Relaxed structures: In0.8125Ga0.1875As0.625P0.375/In0.4375Al0.5625P0.625Sb0.375 on GaAs0.125Sb0.875(001)

Each layer is strained to the substrate's lattice, and an alloy is one quasirandom cell.

Bulk In0.8125Ga0.1875As0.625P0.375, strained in its (001) plane (10 As, 3 Ga, 13 In and 6 P atoms), relaxed in r2SCAN+rVV10:
32
Lattice="8.5588 0 0 0 8.5588 0 0 0 11.569" pbc="T T T"
In 4.207 0.024 0.65
In 0.06 0.022 0.718
In 4.257 4.267 0.692
Ga 0.023 4.265 0.756
P 6.514 4.266 2.023
As 6.411 0.006 2.142
P 2.045 4.28 2.059
P 2.141 8.557 2.173
In 2.104 2.177 3.528
In 2.107 6.38 3.537
In 6.463 2.224 3.567
In 6.465 6.327 3.577
As 4.27 2.163 4.997
As 4.261 6.393 5.032
As 0.019 2.246 5.132
As 0.035 6.302 5.166
In 0.023 0.014 6.549
In 4.254 0.018 6.511
In 4.212 4.258 6.549
Ga 0.078 4.251 6.589
As 6.505 4.277 7.886
P 2.061 4.179 7.984
As 6.41 8.557 8.01
As 2.144 0.103 8.1
Ga 2.15 2.232 9.421
In 2.145 6.338 9.415
In 6.4 2.182 9.458
In 6.406 6.374 9.46
P 4.159 2.175 10.765
P 4.261 6.4 10.849
As 0.105 2.255 10.864
As 0.012 6.311 10.948

A superlattice of the two layers (12 Al, 15 As, 4 Ga, 32 In, 22 P and 11 Sb atoms), relaxed in r2SCAN:
96
Lattice="8.5588 0 0 0 8.5588 0 0 0 34.4768" pbc="T T T"
In 4.237 0.023 0.73
In 4.237 4.246 0.67
In 0.035 0.041 0.858
Ga 0.035 4.229 0.872
P 2.076 4.248 2.111
P 6.481 4.258 2.052
P 2.16 0.007 2.232
As 6.393 8.557 2.255
In 2.124 2.166 3.588
In 6.441 2.237 3.614
In 6.445 6.301 3.621
In 2.123 6.371 3.554
As 4.272 2.164 5.05
As 0.015 2.248 5.137
As 4.253 6.386 5.063
As 0.04 6.291 5.158
In 0.022 0.007 6.527
In 4.252 0.01 6.522
Ga 0.078 4.25 6.573
In 4.205 4.262 6.567
As 6.512 4.281 7.858
P 2.046 4.181 7.959
As 6.418 8.556 7.986
As 2.133 0.104 8.077
Ga 2.141 2.24 9.373
In 6.406 2.185 9.41
In 2.134 6.336 9.37
In 6.413 6.374 9.414
P 4.157 2.193 10.685
As 0.103 2.261 10.808
P 4.26 6.388 10.768
As 0.009 6.316 10.894
In 4.197 0.027 12.081
In 0.068 0.029 12.211
Ga 0.014 4.271 12.249
In 4.263 4.271 12.188
P 2.039 4.292 13.525
P 6.52 4.274 13.522
P 2.172 0 13.624
As 6.379 0.019 13.555
In 2.123 2.18 14.952
In 6.444 2.192 15.007
In 2.121 6.391 14.982
In 6.445 6.383 15.007
As 4.262 2.244 16.448
As 0.028 2.131 16.507
As 4.266 6.345 16.49
As 0.023 6.459 16.552
Al 4.254 4.276 17.8
In 4.214 0.036 17.903
In 0.014 4.276 18.013
In 0.137 0.043 18.094
P 2.256 0.113 19.536
Sb 2.315 4.205 19.536
Sb 6.236 4.189 19.498
Sb 6.373 0.056 19.617
Al 2.355 1.983 20.994
In 2.327 6.585 20.995
Al 6.183 2.155 21.155
In 6.21 6.363 21.201
Sb 0.029 2.184 22.317
P 4.224 2.082 22.532
Sb 0.056 6.367 22.551
P 4.193 6.457 22.738
Al 4.133 4.235 23.782
Al 4.262 0.029 23.934
Al 0.193 4.2 23.963
In 8.527 0.073 24.095
P 2.205 4.147 25.197
Sb 6.402 4.273 25.226
P 6.251 0.013 25.341
P 2.275 0.112 25.265
Al 2.197 2.134 26.511
In 2.184 6.405 26.502
Al 6.373 2.009 26.621
Al 6.376 6.561 26.639
P 0.04 2.087 27.667
P 4.25 2.197 27.783
P 8.495 6.481 27.809
P 4.349 6.376 27.911
Al 4.295 4.249 29.015
In 8.534 4.238 29.1
In 4.178 0.052 29.242
In 0.153 0.06 29.259
Sb 2.268 4.19 30.651
Sb 6.277 4.153 30.702
P 2.185 0.102 30.828
Sb 6.427 0.088 30.834
Al 2.294 2.039 32.21
In 2.259 6.503 32.2
In 6.268 6.363 32.349
Al 6.238 2.156 32.399
P 4.219 2.108 33.66
Sb 0.03 2.232 33.663
Sb 0.028 6.319 33.826
P 4.221 6.434 33.812
